Relaxed surfaces of Cd3Li2O4 (R-3m)

Miller indices refer to the conventional cell with roughly a = 3.3 Å, c = 32.0 Å. A slab's termination, or an adsorbate's site, needn't be the most stable one. Unless it was free, the lattice is the bulk crystal's, which may come from another functional.

A (0001) slab (3 Cd, 2 Li and 4 O atoms), relaxed in r2SCAN:
9
Lattice="3.3048 0 0 -1.6524 2.8621 0 0 0 23.8705" pbc="T T F"
Li 0 0 7.222
O 0 1.908 7.774
Cd 1.652 0.954 9.196
O 0 0 10.567
Cd 0 1.908 11.935
O 1.652 0.954 13.304
Cd 0 0 14.674
O 0 1.908 16.096
Li 1.652 0.954 16.649

A (0001) slab with H added as an adsorbate (9 Cd, 1 H, 6 Li and 12 O atoms, net moment 0.6 μB), relaxed in r2SCAN with the first 15 atoms held:
28
Lattice="0 5.7241 0 -4.9572 2.8621 0 0 0 23.8705" pbc="T T F"
Li 0 0 5.972
Li -1.652 2.862 5.972
Li -3.305 5.724 5.972
O -3.305 1.908 6.524
O 0 1.908 6.524
O -1.652 4.77 6.524
Cd -1.652 0.954 7.946
Cd -3.305 3.816 7.946
Cd 0 3.816 7.946
O 0 0 9.317
O -1.652 2.862 9.317
O -3.305 5.724 9.317
Cd -3.305 1.908 10.685
Cd 0 1.908 10.685
Cd -1.652 4.77 10.685
O -3.306 3.8 12.102
O -4.944 6.686 12.101
O -1.667 6.686 12.103
Cd -1.617 2.883 13.424
Cd -3.306 5.683 13.424
Cd -0.037 5.744 13.423
O 0 1.909 14.903
O -1.652 4.771 14.903
Li -1.595 0.92 15.604
Li -0.059 3.784 15.608
Li -3.307 3.884 15.606
O -3.307 1.909 16.124
H -3.303 1.909 17.091

A (0001) slab (9 Cd, 6 Li and 12 O atoms), relaxed in r2SCAN with the first 15 atoms held:
27
Lattice="0 5.7241 0 -4.9572 2.8621 0 0 0 23.8705" pbc="T T F"
Li 0 0 5.972
Li -1.652 2.862 5.972
Li -3.305 5.724 5.972
O -3.305 1.908 6.524
O 0 1.908 6.524
O -1.652 4.77 6.524
Cd -1.652 0.954 7.946
Cd -3.305 3.816 7.946
Cd 0 3.816 7.946
O 0 0 9.317
O -1.652 2.862 9.317
O -3.305 5.724 9.317
Cd -3.305 1.908 10.685
Cd 0 1.908 10.685
Cd -1.652 4.77 10.685
O -3.305 3.816 12.054
O -0.001 3.815 12.053
O -1.653 6.678 12.054
Cd -1.654 2.861 13.422
Cd -3.306 5.726 13.422
Cd 0 5.723 13.422
O -3.305 1.908 14.839
O 0 1.909 14.843
O -1.652 4.771 14.843
Li -1.653 0.954 15.396
Li -3.306 3.817 15.395
Li 0 3.816 15.397

A (0001) slab with H added as an adsorbate (9 Cd, 1 H, 6 Li and 12 O atoms, net moment 1 μB), relaxed in HSE06+D4 with the first 15 atoms held:
28
Lattice="0 5.7241 0 -4.9572 2.8621 0 0 0 23.8705" pbc="T T F"
Li 0 0 5.972
Li -1.652 2.862 5.972
Li -3.305 5.724 5.972
O -3.305 1.908 6.524
O 0 1.908 6.524
O -1.652 4.77 6.524
Cd -1.652 0.954 7.946
Cd -3.305 3.816 7.946
Cd 0 3.816 7.946
O 0 0 9.317
O -1.652 2.862 9.317
O -3.305 5.724 9.317
Cd -3.305 1.908 10.685
Cd 0 1.908 10.685
Cd -1.652 4.77 10.685
O -3.305 3.83 12.056
O -0.013 3.808 12.052
O -1.64 6.67 12.053
Cd -0.013 0.007 13.396
Cd -1.639 2.869 13.397
Cd -3.305 5.71 13.394
O -0.001 1.914 14.85
O -1.651 4.776 14.85
Li -1.603 0.93 15.553
Li -0.049 3.793 15.553
Li -3.305 3.877 15.551
O -3.305 1.915 16.13
H -3.303 1.92 17.093
